Relaxed structures from a DFT study of rutile TiO2; (110) film at +2% biaxial strain

They can include metastable forms, forms that only their symmetry keeps from distorting, and reference structures, such as a clean host or a free molecule. Many lattices were held, and may come from another functional. Learned potentials proposed many of the starting structures, and made any amorphous part.

A crystal, started in the rutile structure (TiO2), loosely relaxed in PBEsol while clamped as a (110) film:
{"group": "Ima2", "cell": {"a": 6.426, "b": 6.626, "c": 11.992}, "sites": [["O", "4b", 0.25, 0.0528, 0.879], ["O", "4b", 0.25, 0.0554, 0.1253], ["O", "4b", 0.25, 0.0571, 0.6266], ["O", "4b", 0.25, 0.058, 0.3757], ["O", "8c", 0.0554, 0.7469, 0.0015], ["O", "8c", 0.0555, 0.748, 0.2516], ["Ti", "4b", 0.25, 0.2235, 0.2461], ["Ti", "4b", 0.25, 0.2468, 0.9956], ["Ti", "4b", 0.25, 0.7239, 0.1253], ["Ti", "4b", 0.25, 0.7338, 0.3754]]}

A crystal, started in the rutile structure (TiO2), loosely relaxed in PBEsol while clamped as a (110) film:
{"group": "Cm", "cell": {"a": 6.626, "b": 6.428, "c": 2.998, "beta": 90.0}, "sites": [["O", "2a", 0.198, 0, 0.5096], ["O", "2a", 0.3105, 0.5, 0.5014], ["O", "4b", 0.0013, 0.3054, 0.0052], ["Ti", "2a", 0.4798, 0, 0.5036], ["Ti", "2a", 0.4877, 0.5, 0.9821]]}

A crystal, started in the rutile structure (TiO2), relaxed in r2SCAN+rVV10 while clamped as a (110) film:
{"group": "Ima2", "cell": {"a": 6.418, "b": 6.612, "c": 12.039}, "sites": [["O", "4b", 0.25, 0.0549, 0.6163], ["O", "4b", 0.25, 0.0554, 0.1144], ["O", "4b", 0.25, 0.0555, 0.3672], ["O", "4b", 0.25, 0.057, 0.8656], ["O", "8c", 0.0553, 0.7497, 0.9909], ["O", "8c", 0.0553, 0.7472, 0.7407], ["Ti", "4b", 0.25, 0.2252, 0.7383], ["Ti", "4b", 0.25, 0.2405, 0.989], ["Ti", "4b", 0.25, 0.7243, 0.8659], ["Ti", "4b", 0.25, 0.7359, 0.6159]]}

A crystal, started in the rutile structure (TiO2), relaxed in LDA while clamped as a (110) film:
{"group": "Ima2", "cell": {"a": 6.373, "b": 6.566, "c": 11.91}, "sites": [["O", "4b", 0.25, 0.0548, 0.3671], ["O", "4b", 0.25, 0.0549, 0.6152], ["O", "4b", 0.25, 0.0559, 0.8658], ["O", "4b", 0.25, 0.0563, 0.1154], ["O", "8c", 0.0552, 0.7481, 0.7409], ["O", "8c", 0.0552, 0.7489, 0.4909], ["Ti", "4b", 0.25, 0.2252, 0.7388], ["Ti", "4b", 0.25, 0.2487, 0.4887], ["Ti", "4b", 0.25, 0.7287, 0.6155], ["Ti", "4b", 0.25, 0.7324, 0.8656]]}
